Relaxed point defects in In8Te12S3 (C2/c)

Each is one defect in a periodic cell, named by the atoms that it adds and removes. Nearby atoms may have rearranged, and its site needn't be the most stable one. Unless it was free, the lattice is the bulk crystal's, which may come from another functional.

One In vacancy (In31S12Te48, charge +1), relaxed in r2SCAN+rVV10:
91
Lattice="-14.4234 0 -0.028 0 14.45 0 -6.9242 7.225 -14.2768" pbc="T T T"
Te -21.286 20.207 -14.206
Te -14.184 12.974 -14.07
S -17.832 14.453 -14.064
S -10.641 7.173 -14.045
Te -6.98 16.73 -13.947
Te -14.203 9.476 -13.85
In -8.862 13.184 -13.082
In -16.139 20.323 -13.051
In -18.907 8.705 -12.987
In -11.753 15.818 -12.87
Te -10.692 10.956 -12.806
In -19.339 12.798 -12.755
Te -17.899 18.102 -12.799
In -12.166 19.932 -12.734
In -8.531 9.207 -12.199
Te -10.248 18.042 -12.147
Te -17.476 10.859 -12.049
In -15.649 16.49 -12.033
S -7.071 10.786 -10.856
Te -19.241 7.001 -10.775
Te -8.257 14.694 -10.803
Te -15.764 7.394 -10.7
Te -12.81 7.408 -10.742
Te -12.37 14.17 -10.74
Te -5.249 14.602 -10.656
S -14.254 18.092 -10.741
Te -9.008 6.978 -10.644
Te -16.533 14.248 -10.638
In -5.589 9.285 -9.459
In -12.927 16.497 -9.39
Te -10.936 10.998 -9.286
In -8.56 12.408 -9.258
Te -18.189 18.083 -9.339
Te -10.596 18.053 -8.713
In -16.326 5.521 -8.625
In -9.609 8.7 -8.566
In -12.309 5.888 -8.426
Te -4.15 11.453 -8.375
In -16.921 15.805 -8.335
Te -14.343 9.497 -7.54
S -10.067 14.243 -7.54
S -17.847 7.257 -7.355
Te -14.229 13.032 -7.379
Te -6.803 16.802 -7.399
Te -7.063 5.125 -7.248
Te -6.649 11.914 -7.078
Te -7.187 9.15 -7.025
Te -14.361 15.963 -6.989
S -10.854 7.295 -6.944
S -3.864 14.384 -6.861
Te -14.353 4.983 -6.784
In -11.666 13.023 -6.078
In -9.071 15.813 -5.94
In -16.349 8.59 -5.841
Te -10.888 3.512 -5.743
In -4.687 5.812 -5.721
In -12.354 9.074 -5.671
In -4.858 16.068 -5.365
Te -3.574 10.885 -5.196
Te -10.325 10.826 -5.034
In -15.593 12.468 -4.955
Te -3.129 3.683 -4.871
In -8.633 5.014 -4.828
Te -12.648 7.079 -3.65
S -14.217 10.848 -3.671
Te -12.029 14.631 -3.746
Te -15.69 7.015 -3.614
Te -9.398 7.386 -3.614
Te -5.428 7.47 -3.643
Te -8.85 14.299 -3.56
S -7.204 3.536 -3.462
Te -5.805 14.235 -3.472
Te -1.738 14.774 -3.537
In -12.847 12.387 -2.288
Te -11.142 3.591 -2.184
In -5.808 5.169 -2.173
Te -3.785 10.81 -2.213
In -9.195 1.781 -1.481
Te -3.506 3.605 -1.489
In -1.944 8.809 -1.539
Te -10.629 10.786 -1.495
In -2.341 13.111 -1.416
In -9.642 5.752 -1.321
In -12.411 8.564 -1.256
In -5.238 1.33 -1.202
Te -14.314 4.988 -0.414
Te -7.151 12.183 -0.373
S -3.52 7.238 -0.272
S -10.682 14.473 -0.273
Te -14.382 1.521 -0.227
Te -7.24 8.708 -0.146

One In vacancy (In31S12Te48, charge +3), relaxed in r2SCAN+rVV10:
91
Lattice="-14.4234 0 -0.028 0 14.45 0 -6.9242 7.225 -14.2768" pbc="T T T"
S -17.517 8.04 -14.293
Te -14.148 12.774 -14.142
S -10.537 7.267 -13.971
Te -14.09 9.613 -13.968
Te -6.817 19.647 -13.987
Te -20.991 8.263 -13.901
S -17.928 14.102 -13.889
Te -6.965 16.634 -13.9
In -8.872 13.082 -13.061
In -11.784 15.689 -13.079
In -16.245 20.689 -13.068
Te -10.767 10.977 -12.924
Te -10.373 18.08 -12.921
Te -17.776 18.208 -12.758
In -19.753 12.144 -12.522
In -8.839 9.04 -12.342
Te -17.706 9.799 -12.332
In -12.747 19.374 -12.339
In -15.586 16.445 -12.192
Te -19.572 7.878 -11.517
S -7.326 10.911 -11.055
Te -5.534 14.554 -10.878
Te -8.509 14.685 -10.758
Te -12.408 7.253 -10.732
Te -16.226 14.233 -10.685
Te -11.987 14.251 -10.742
S -14.157 17.983 -10.721
Te -9.323 6.935 -10.565
Te -15.426 7.457 -10.646
Te -18.117 18.172 -9.363
Te -17.856 10.843 -9.304
Te -10.979 10.89 -9.324
In -12.655 16.491 -9.266
In -6.047 9.887 -9.224
In -9.071 12.793 -8.718
In -16.295 5.686 -8.64
In -4.891 13.206 -8.512
In -16.632 15.951 -8.539
Te -10.513 18.162 -8.535
In -9.616 8.699 -8.354
In -12.304 5.896 -8.237
Te -14.328 9.574 -7.467
Te -6.949 16.675 -7.465
Te -7.058 5.529 -7.357
S -17.874 7.339 -7.445
S -10.518 14.472 -7.381
Te -14.265 12.992 -7.258
Te -7.104 8.497 -7.046
Te -6.989 12.132 -7.017
Te -14.254 15.982 -6.967
S -3.459 14.443 -6.91
S -10.91 7.311 -6.764
Te -14.422 4.984 -6.747
In -16.451 8.747 -5.883
In -9.049 15.817 -5.878
In -4.626 5.769 -5.839
In -11.814 12.992 -5.824
In -5.004 16.029 -5.583
Te -10.845 3.597 -5.472
In -12.425 9.102 -5.522
Te -10.315 10.808 -5.051
Te -3.177 3.561 -4.961
In -8.557 5.224 -4.945
Te -3.602 10.972 -4.922
In -15.61 12.472 -4.809
Te -15.805 7.032 -3.685
Te -5.131 7.44 -3.667
S -7.205 3.584 -3.581
Te -12.859 7.07 -3.594
Te -9.247 7.508 -3.56
S -14.243 10.775 -3.571
Te -5.734 14.239 -3.552
Te -8.86 14.277 -3.489
Te -11.978 14.55 -3.437
Te -15.859 14.826 -3.372
Te -11.134 3.641 -2.376
In -5.732 5.154 -2.251
In -12.773 12.175 -2.184
In -8.844 2.156 -1.868
Te -3.779 10.906 -1.917
Te -3.455 3.605 -1.618
In -1.922 8.818 -1.583
In -9.656 5.847 -1.391
Te -10.541 10.631 -1.406
In -5.067 1.274 -1.274
In -2.213 13.216 -1.263
In -12.307 8.356 -1.12
Te -14.372 5.047 -0.518
S -3.442 7.147 -0.36
Te -7.219 12.61 -0.371
Te -7.253 8.604 -0.268

One In vacancy (In31S12Te48, charge -1), loosely relaxed in r2SCAN+rVV10:
91
Lattice="-14.4234 0 -0.028 0 14.45 0 -6.9242 7.225 -14.2768" pbc="T T T"
Te -14.136 12.944 -14.118
S -17.778 14.566 -14.06
Te -6.968 20.088 -14.111
S -10.696 7.128 -14.002
Te -14.19 9.502 -13.912
Te -6.915 16.727 -13.939
In -19.069 8.748 -13.065
In -16.147 20.417 -13.097
In -11.622 15.733 -12.93
Te -17.845 18.148 -12.884
Te -18.661 11.466 -12.836
In -8.616 13.016 -12.839
Te -10.598 10.898 -12.738
In -12.21 19.855 -12.703
Te -10.203 18.027 -12.319
In -15.626 16.467 -12.147
In -8.439 9.15 -12.039
Te -19.198 7.149 -10.795
Te -5.421 14.577 -10.79
S -14.235 18.044 -10.765
Te -15.74 7.427 -10.713
Te -12.763 7.366 -10.719
Te -16.438 14.207 -10.749
Te -12.174 14.163 -10.724
Te -9.085 6.88 -10.629
S -7.255 10.761 -10.558
Te -8.309 14.682 -10.611
In -12.804 16.508 -9.421
Te -18.205 18.075 -9.352
In -5.629 9.365 -9.313
Te -10.996 10.836 -9.255
In -16.273 5.459 -8.708
In -9.033 12.699 -8.696
Te -17.812 10.924 -8.575
Te -10.557 18.068 -8.614
In -9.467 8.64 -8.503
In -16.733 15.868 -8.545
In -12.265 5.858 -8.392
In -5.119 13.216 -8.417
Te -14.236 9.456 -7.498
Te -7.007 16.728 -7.476
S -17.759 7.184 -7.409
Te -14.284 13.012 -7.352
S -10.54 14.437 -7.411
Te -7.035 5.695 -7.309
Te -14.308 15.97 -7.028
S -10.808 7.233 -6.897
Te -7.066 8.654 -6.948
S -3.574 14.464 -6.865
Te -14.352 4.944 -6.805
Te -7.122 12.234 -6.763
In -16.287 8.531 -5.916
In -9.07 15.77 -5.908
In -4.627 5.739 -5.802
In -11.874 13.037 -5.83
In -12.283 8.929 -5.631
In -5.049 16.154 -5.623
Te -10.784 3.598 -5.542
Te -3.604 10.795 -5.532
Te -10.405 10.837 -4.981
In -15.716 12.416 -4.969
Te -3.149 3.566 -4.934
In -8.478 5.168 -4.905
S -7.101 3.588 -3.551
Te -15.847 7.017 -3.569
Te -12.886 7.052 -3.592
Te -4.938 7.383 -3.567
Te -9.103 7.506 -3.596
S -14.346 10.856 -3.616
Te -8.617 14.274 -3.56
Te -5.656 14.277 -3.568
Te -12.265 14.702 -3.63
Te -2.079 14.644 -3.505
Te -11.04 3.671 -2.356
Te -3.879 10.732 -2.294
In -12.967 12.408 -2.255
In -5.704 5.114 -2.174
In -9.133 1.816 -1.608
Te -10.654 10.881 -1.596
In -1.965 8.89 -1.466
Te -3.417 3.553 -1.431
In -9.651 5.935 -1.365
In -12.323 8.57 -1.27
In -2.47 12.943 -1.332
In -5.183 1.314 -1.21
Te -7.166 12.227 -0.396
S -10.667 0.165 -0.283
Te -0.157 1.333 -0.206
S -3.253 7.093 -0.159
Te -7.118 8.656 -0.182
Te -13.949 4.858 -0.14

One In vacancy (In31S12Te48, charge -3), relaxed in r2SCAN+rVV10:
91
Lattice="-14.4234 0 -0.028 0 14.45 0 -6.9242 7.225 -14.2768" pbc="T T T"
Te -14.124 12.97 -14.114
S -17.874 14.36 -14.058
Te -6.887 20.414 -14.089
S -10.683 7.301 -13.975
Te -14.267 9.491 -13.934
Te -6.942 16.622 -13.87
In -16.285 20.383 -13.179
In -8.903 13.143 -13.045
In -11.691 15.94 -12.926
In -19.346 12.574 -12.765
Te -17.929 18.047 -12.811
Te -10.627 10.878 -12.748
In -12.168 20.129 -12.639
In -8.235 9.305 -12.216
In -15.639 16.54 -12.059
Te -17.506 10.698 -12.042
Te -10.287 18.166 -12.007
Te -19.258 6.935 -10.848
Te -12.153 14.237 -10.761
Te -5.413 14.593 -10.761
Te -8.601 6.996 -10.727
Te -16.39 7.355 -10.749
Te -12.927 7.498 -10.684
S -7.037 10.905 -10.706
Te -16.375 14.232 -10.712
Te -8.38 14.629 -10.703
S -14.29 18.066 -10.632
In -5.58 9.259 -9.554
Te -10.928 10.827 -9.351
In -12.856 16.495 -9.333
Te -18.219 18.044 -9.265
Te -17.676 10.859 -9.098
In -16.22 5.409 -8.713
In -9.019 12.712 -8.707
Te -10.545 18.095 -8.729
In -9.403 8.617 -8.624
In -12.269 5.938 -8.515
In -16.685 15.879 -8.479
In -4.997 13.046 -8.44
Te -14.17 9.506 -7.494
Te -7.021 16.62 -7.494
S -17.708 7.159 -7.411
S -10.516 14.385 -7.39
Te -7.011 5.797 -7.331
Te -14.292 12.889 -7.274
S -10.717 7.216 -6.984
Te -7.001 8.76 -7.047
S -3.584 14.414 -6.896
Te -14.285 15.868 -6.95
Te -14.267 5.02 -6.812
Te -7.068 12.128 -6.839
In -16.303 8.612 -5.969
In -9.079 15.76 -5.858
In -4.62 5.77 -5.815
In -11.861 12.982 -5.803
Te -10.768 3.59 -5.695
In -12.206 8.841 -5.664
Te -3.594 10.793 -5.743
In -5.069 16.16 -5.623
Te -3.141 3.57 -5.001
In -8.492 5.169 -4.971
Te -10.385 10.79 -4.968
In -15.845 12.317 -4.891
Te -12.294 14.678 -3.661
S -7.039 3.661 -3.636
Te -12.962 7.015 -3.623
Te -15.943 7.115 -3.583
Te -9.093 7.466 -3.553
Te -4.885 7.461 -3.595
Te -5.592 14.269 -3.562
S -14.402 10.859 -3.475
Te -8.569 14.272 -3.538
Te -2.126 14.641 -3.523
In -5.703 5.192 -2.209
In -12.956 12.444 -2.169
Te -11.088 3.613 -2.115
Te -3.962 10.881 -1.846
Te -3.466 3.579 -1.455
In -1.932 9.082 -1.523
Te -10.726 10.755 -1.502
In -9.415 1.55 -1.374
In -9.585 5.792 -1.391
In -12.435 8.476 -1.268
In -5.259 1.368 -1.225
In -2.398 13.075 -1.222
Te -14.367 4.956 -0.409
Te -14.334 1.602 -0.29
Te -7.145 12.215 -0.266
S -3.444 7.305 -0.23
S -10.907 14.436 -0.242
Te -7.203 8.731 -0.135

One In vacancy (In31S12Te48, charge +2, atomic moments summing to 0.6 μB), relaxed in r2SCAN+rVV10:
91
Lattice="-14.4234 0 -0.028 0 14.45 0 -6.9242 7.225 -14.2768" pbc="T T T"
S -17.517 8.153 -14.231
Te -14.107 12.815 -14.155
S -10.525 7.283 -13.979
Te -14.047 9.666 -13.951
S -17.825 14.39 -13.991
Te -6.841 19.656 -14.016
Te -6.906 16.645 -13.938
Te -20.893 8.241 -13.694
In -8.793 13.117 -13.084
In -16.251 20.758 -13.085
In -11.751 15.676 -13.027
Te -10.695 11.008 -12.926
Te -10.387 18.104 -12.916
Te -17.784 18.276 -12.894
In -8.857 8.978 -12.342
In -19.875 11.756 -12.338
In -15.704 16.395 -12.307
In -12.797 19.338 -12.319
Te -17.617 9.904 -12.226
Te -19.675 7.322 -11.341
Te -5.341 14.34 -10.894
S -7.325 10.737 -10.842
S -14.239 17.938 -10.765
Te -12.403 7.231 -10.728
Te -16.366 14.201 -10.736
Te -12.075 14.206 -10.733
Te -8.29 14.611 -10.746
Te -15.446 7.463 -10.646
Te -9.351 6.907 -10.53
In -5.809 9.367 -9.414
Te -18.169 18.146 -9.374
Te -10.997 10.906 -9.292
In -12.71 16.484 -9.312
Te -17.831 10.767 -9.186
In -16.304 5.637 -8.701
In -9.05 12.783 -8.706
In -16.712 15.914 -8.558
Te -10.559 18.142 -8.535
In -9.603 8.723 -8.356
In -4.983 13.035 -8.414
In -12.31 5.903 -8.224
S -17.876 7.311 -7.486
Te -14.323 9.57 -7.476
Te -6.964 16.698 -7.479
Te -7.084 5.639 -7.357
S -10.526 14.49 -7.393
Te -14.282 13.005 -7.288
Te -7.097 8.637 -7.027
Te -14.313 15.987 -7.008
S -3.512 14.403 -6.92
Te -14.452 4.985 -6.764
S -10.898 7.319 -6.762
Te -7.094 12.188 -6.84
In -4.644 5.745 -5.891
In -16.479 8.76 -5.942
In -9.051 15.833 -5.893
In -11.841 13.05 -5.826
In -5.031 16.017 -5.607
Te -10.838 3.635 -5.451
In -12.432 9.067 -5.531
Te -3.198 3.549 -4.978
Te -10.38 10.838 -5.01
In -8.527 5.239 -4.937
Te -3.646 10.962 -4.934
In -15.671 12.484 -4.866
Te -15.936 7.064 -3.687
Te -4.972 7.415 -3.665
S -7.19 3.597 -3.57
Te -12.969 7.081 -3.599
Te -9.045 7.577 -3.607
S -14.294 10.823 -3.587
Te -8.881 14.338 -3.473
Te -5.765 14.273 -3.534
Te -12.016 14.644 -3.466
Te -15.891 14.837 -3.433
Te -11.096 3.765 -2.364
In -5.702 5.143 -2.259
In -12.843 12.274 -2.23
Te -3.794 10.932 -1.908
In -8.897 2.171 -1.773
Te -3.403 3.619 -1.622
In -1.9 8.888 -1.581
Te -10.531 10.801 -1.548
In -9.607 5.994 -1.417
In -5.061 1.315 -1.267
In -12.241 8.498 -1.262
In -2.213 13.254 -1.299
Te -14.234 5.045 -0.446
Te -7.198 12.691 -0.37
S -3.385 7.181 -0.336
Te -7.181 8.641 -0.278

One In vacancy (In31S12Te48, charge -2, atomic moments summing to 0.6 μB), relaxed in r2SCAN+rVV10:
91
Lattice="-14.4234 0 -0.028 0 14.45 0 -6.9242 7.225 -14.2768" pbc="T T T"
Te -14.117 12.954 -14.12
Te -6.921 20.235 -14.096
S -10.66 7.189 -13.985
S -17.807 14.505 -14.032
Te -14.175 9.51 -13.908
Te -6.917 16.623 -13.907
In -16.141 20.381 -13.077
In -8.648 13.062 -12.951
In -18.949 8.717 -12.943
In -11.636 15.77 -12.908
Te -17.873 18.141 -12.892
Te -10.646 10.95 -12.765
In -12.16 19.895 -12.729
Te -18.316 11.324 -12.262
In -15.641 16.49 -12.162
In -8.48 9.217 -12.09
Te -10.242 18.03 -12.066
Te -5.399 14.576 -10.855
Te -19.333 6.982 -10.802
Te -16.424 14.233 -10.762
S -14.25 18.046 -10.758
Te -9.157 6.947 -10.652
Te -15.703 7.417 -10.721
Te -12.728 7.384 -10.728
Te -12.197 14.156 -10.733
Te -8.289 14.662 -10.66
S -7.306 10.728 -10.512
In -5.694 9.246 -9.364
In -12.861 16.479 -9.415
Te -11.017 10.875 -9.264
Te -18.2 18.063 -9.343
Te -17.84 10.902 -9.193
In -16.286 5.478 -8.716
In -9.018 12.706 -8.723
Te -10.566 18.056 -8.663
In -9.458 8.707 -8.503
In -5.087 13.152 -8.519
In -16.718 15.87 -8.546
In -12.27 5.887 -8.391
Te -14.203 9.456 -7.527
Te -7.008 16.72 -7.475
S -17.765 7.184 -7.441
S -10.515 14.417 -7.402
Te -7.05 5.7 -7.281
Te -14.29 12.977 -7.323
Te -14.315 15.93 -7.005
S -10.787 7.243 -6.915
Te -7.064 8.665 -6.933
S -3.571 14.407 -6.927
Te -14.352 4.963 -6.824
Te -7.071 12.216 -6.819
In -16.314 8.594 -5.964
In -9.062 15.758 -5.885
In -4.619 5.75 -5.81
Te -3.584 10.813 -5.831
In -11.879 13.046 -5.81
In -5.019 16.119 -5.675
Te -10.804 3.565 -5.641
In -12.288 8.918 -5.623
Te -3.149 3.56 -4.962
Te -10.415 10.837 -4.975
In -15.817 12.331 -4.973
In -8.532 5.138 -4.896
S -7.107 3.598 -3.552
Te -12.921 7.029 -3.599
Te -15.872 7.064 -3.598
Te -4.92 7.416 -3.588
Te -9.123 7.474 -3.583
S -14.373 10.841 -3.599
Te -5.555 14.282 -3.563
Te -12.312 14.709 -3.623
Te -8.544 14.275 -3.549
Te -2.124 14.623 -3.529
Te -11.072 3.649 -2.16
In -5.711 5.149 -2.2
In -13.015 12.415 -2.238
Te -3.916 10.788 -1.998
In -9.14 1.788 -1.581
Te -10.696 10.863 -1.595
In -1.957 8.936 -1.472
Te -3.421 3.587 -1.445
In -9.655 5.91 -1.333
In -2.402 12.976 -1.281
In -5.171 1.343 -1.209
In -12.343 8.509 -1.249
Te -7.142 12.241 -0.382
S -10.668 0.125 -0.258
Te -14.449 1.595 -0.192
S -3.317 7.147 -0.174
Te -7.123 8.669 -0.175
Te -13.961 4.81 -0.059

One Te vacancy (In32S12Te47, charge +2), relaxed in r2SCAN+rVV10:
91
Lattice="-14.4234 0 -0.028 0 14.45 0 -6.9242 7.225 -14.2768" pbc="T T T"
Te -14.095 13.103 -14.082
S -17.895 14.547 -13.994
Te -7.012 20.168 -14.029
S -10.657 7.24 -13.947
Te -14.198 9.391 -13.884
Te -7.005 16.741 -13.874
In -16.18 20.398 -13.201
In -19.004 8.492 -13.098
In -8.993 13.144 -13.058
In -11.685 15.97 -12.949
Te -10.74 10.911 -12.8
In -19.5 12.94 -12.8
Te -17.871 18.11 -12.807
In -12.185 20.066 -12.672
Te -17.61 10.882 -12.379
In -8.495 9.311 -12.07
In -15.617 16.556 -12.071
Te -10.296 18.17 -11.919
Te -19.259 6.935 -10.819
Te -15.878 7.383 -10.766
Te -16.056 14.173 -10.764
Te -12.893 7.52 -10.715
S -7.078 10.851 -10.727
Te -11.986 14.265 -10.742
Te -8.674 14.614 -10.668
Te -5.679 14.704 -10.689
Te -9.002 7.013 -10.627
S -14.288 18.117 -10.617
In -5.679 9.235 -9.461
Te -17.714 10.826 -9.441
In -12.871 16.497 -9.355
Te -18.242 17.919 -9.308
Te -10.973 10.846 -9.231
In -16.24 5.277 -8.911
In -8.955 12.618 -8.657
Te -10.589 18.125 -8.716
In -4.985 12.981 -8.577
In -16.687 15.736 -8.569
In -12.256 5.995 -8.457
In -9.458 8.665 -8.441
S -17.738 7.115 -7.52
Te -7.009 16.683 -7.537
Te -14.234 9.643 -7.388
S -10.471 14.381 -7.402
Te -7.065 5.723 -7.303
Te -14.284 12.918 -7.282
Te -6.991 8.701 -6.986
S -3.532 14.262 -6.965
Te -14.297 15.875 -6.992
S -10.808 7.241 -6.862
Te -14.377 5.141 -6.826
Te -6.959 12.121 -6.821
In -15.77 7.705 -6.185
In -4.624 5.711 -5.875
In -9.033 15.771 -5.894
In -11.738 12.974 -5.832
In -4.995 16.043 -5.798
Te -10.817 3.536 -5.693
In -12.263 8.921 -5.541
Te -3.193 3.521 -4.97
In -8.604 5.16 -4.953
Te -10.335 10.79 -4.906
In -15.035 12.891 -4.571
Te -12.684 14.571 -3.676
Te -4.852 7.378 -3.639
Te -9.087 7.493 -3.558
Te -8.533 14.277 -3.575
Te -5.485 14.253 -3.607
S -7.258 3.611 -3.478
Te -16.008 7.008 -3.473
Te -12.983 7.016 -3.543
S -14.373 10.842 -3.41
Te -2.372 14.697 -3.446
In -5.787 5.193 -2.184
Te -4.005 10.838 -2.145
In -12.868 12.334 -2.018
In -8.921 1.994 -1.807
In -1.977 9.121 -1.559
Te -3.52 3.592 -1.491
Te -11.104 3.665 -1.535
Te -10.615 10.75 -1.494
In -9.581 5.976 -1.313
In -12.473 8.575 -1.271
In -5.217 1.316 -1.209
In -2.515 12.939 -1.233
Te -14.438 5.012 -0.406
Te -7.098 12.183 -0.354
S -10.667 14.511 -0.443
S -3.466 7.351 -0.263
Te -0.106 1.461 -0.172
Te -7.169 8.857 -0.164

One Te vacancy (In32S12Te47, charge +4), relaxed in r2SCAN+rVV10:
91
Lattice="-14.4234 0 -0.028 0 14.45 0 -6.9242 7.225 -14.2768" pbc="T T T"
Te -14.179 12.97 -14.132
S -17.895 14.219 -14.085
Te -6.906 20.328 -13.959
S -10.735 7.421 -13.852
Te -14.284 9.564 -13.934
Te -6.914 16.52 -13.855
In -16.273 20.378 -13.174
In -8.956 13.215 -13.063
In -19 8.632 -12.971
In -11.797 15.707 -12.949
Te -17.967 18.098 -12.855
Te -10.71 10.984 -12.771
In -19.544 12.665 -12.674
In -12.362 20.24 -12.682
Te -10.46 18.166 -12.312
In -8.485 9.388 -12.075
In -15.718 16.539 -12.113
Te -17.431 10.881 -12.011
Te -19.206 6.942 -10.783
S -6.915 10.905 -10.825
Te -8.75 7.052 -10.661
Te -16.049 7.356 -10.738
Te -12.995 7.598 -10.672
Te -16.389 14.242 -10.736
Te -12.184 14.168 -10.707
Te -8.429 14.658 -10.687
Te -5.456 14.672 -10.72
S -14.382 18.106 -10.668
In -5.748 9.213 -9.439
In -12.895 16.495 -9.407
Te -10.9 10.875 -9.257
Te -10.593 18.155 -9.285
Te -17.739 10.778 -9.248
Te -18.303 17.953 -9.232
In -16.115 5.115 -8.999
In -12.206 5.94 -8.574
In -9.009 12.784 -8.635
In -9.462 8.639 -8.479
In -5.023 13.044 -8.463
In -16.734 15.795 -8.457
S -17.699 7.113 -7.563
Te -7.069 16.703 -7.489
Te -7.023 5.749 -7.36
Te -14.174 9.617 -7.386
S -10.529 14.486 -7.355
Te -14.305 12.875 -7.287
Te -7.005 8.723 -6.979
Te -14.281 15.871 -7.01
Te -14.306 5.112 -6.868
S -10.744 7.134 -6.937
S -3.582 14.314 -6.865
Te -7.03 12.118 -6.806
In -15.725 7.655 -6.236
In -4.565 5.72 -5.944
In -11.753 12.922 -5.868
In -9.037 15.766 -5.807
In -5.067 16.128 -5.692
In -12.194 8.781 -5.583
Te -10.726 3.621 -5.198
Te -3.164 3.545 -4.958
In -8.332 5.214 -4.937
Te -10.361 10.738 -4.912
In -15.079 12.897 -4.583
Te -4.836 7.452 -3.671
Te -12.716 14.444 -3.666
Te -13.036 6.972 -3.595
Te -8.834 7.561 -3.602
Te -8.506 14.163 -3.587
S -7.074 3.618 -3.513
Te -1.838 7.096 -3.482
Te -5.498 14.262 -3.547
S -14.523 10.797 -3.39
Te -2.398 14.701 -3.426
Te -11.078 3.58 -2.435
In -5.69 5.222 -2.186
In -12.962 12.23 -1.969
In -9.075 1.687 -1.699
In -1.715 9.32 -1.703
Te -3.46 3.622 -1.468
In -9.566 5.901 -1.541
Te -10.663 10.686 -1.522
In -12.418 8.396 -1.284
Te -3.922 10.927 -1.27
In -5.252 1.429 -1.218
In -2.411 13.23 -1.059
Te -14.397 4.908 -0.427
Te -7.212 12.303 -0.384
S -10.762 14.599 -0.387
S -3.411 7.357 -0.297
Te -14.437 1.7 -0.213
Te -7.269 8.717 -0.16

One Te vacancy (In32S12Te47, charge -2), loosely relaxed in r2SCAN+rVV10:
91
Lattice="-14.4234 0 -0.028 0 14.45 0 -6.9242 7.225 -14.2768" pbc="T T T"
Te -14.172 13.006 -14.135
Te -7.167 16.76 -14.09
Te -14.226 9.386 -13.98
S -18.002 14.373 -14.041
Te -6.894 19.859 -13.992
S -10.669 7.061 -13.918
In -18.988 8.606 -13.206
In -8.998 13.233 -13.084
In -16.182 20.284 -13.125
In -11.696 15.829 -13.006
Te -17.879 18.025 -12.865
Te -17.409 10.821 -12.791
Te -10.622 10.861 -12.731
In -19.589 12.486 -12.62
In -12.322 19.917 -12.523
Te -10.237 18.119 -12.381
In -8.323 9.263 -12.153
In -15.584 16.503 -12.086
S -6.862 10.859 -10.876
Te -19.164 7.055 -10.845
Te -16.038 7.4 -10.76
S -14.172 18.101 -10.77
Te -8.766 6.989 -10.656
Te -12.906 7.472 -10.668
Te -16.338 14.202 -10.744
Te -12.092 14.285 -10.727
Te -8.443 14.638 -10.668
Te -5.48 14.57 -10.685
In -5.422 9.401 -9.414
In -12.734 16.601 -9.354
Te -10.88 10.856 -9.329
Te -18.176 18.056 -9.326
Te -17.611 10.908 -8.883
In -16.302 5.506 -8.644
In -9.072 12.807 -8.587
Te -10.522 18.155 -8.585
In -9.409 8.638 -8.532
In -16.692 15.859 -8.533
In -12.245 5.922 -8.422
In -4.923 12.986 -8.361
Te -14.258 9.551 -7.508
S -17.814 7.219 -7.426
Te -7.01 16.646 -7.433
Te -7.014 5.794 -7.292
Te -14.294 12.988 -7.337
S -10.568 14.468 -7.311
Te -6.975 8.802 -7.042
Te -14.292 15.974 -7.028
S -10.764 7.281 -6.911
S -3.547 14.462 -6.873
Te -14.329 5.04 -6.802
Te -7.07 12.134 -6.809
In -16.387 8.669 -5.982
In -4.627 5.763 -5.76
In -9.051 15.782 -5.779
In -11.926 13.083 -5.709
In -12.301 8.911 -5.649
In -5.038 16.2 -5.572
Te -10.767 3.603 -5.376
Te -3.086 3.599 -4.961
Te -10.448 10.85 -4.967
In -15.877 12.481 -5.027
In -8.419 5.21 -4.885
Te -3.596 10.693 -4.918
S -14.309 10.933 -3.683
S -6.997 3.627 -3.595
Te -13.109 7.094 -3.636
Te -8.43 14.156 -3.626
Te -12.724 14.723 -3.61
Te -16.078 7.272 -3.494
Te -9.125 7.488 -3.52
Te -4.915 7.451 -3.543
Te -5.14 14.217 -3.528
Te -2.183 14.515 -3.253
Te -11.032 3.533 -2.325
In -1.921 9.984 -2.303
In -5.664 5.162 -2.137
In -12.948 12.411 -2.143
In -9.144 1.559 -1.68
Te -10.716 10.721 -1.577
Te -3.437 3.535 -1.411
In -9.7 5.832 -1.35
In -12.521 8.487 -1.261
In -5.13 1.254 -1.133
In -2.666 12.361 -0.862
Te -14.427 5.18 -0.441
Te -7.12 12.169 -0.369
S -10.706 14.349 -0.421
Te -14.506 1.28 -0.268
S -3.476 7.309 -0.323
Te -7.221 8.737 -0.209
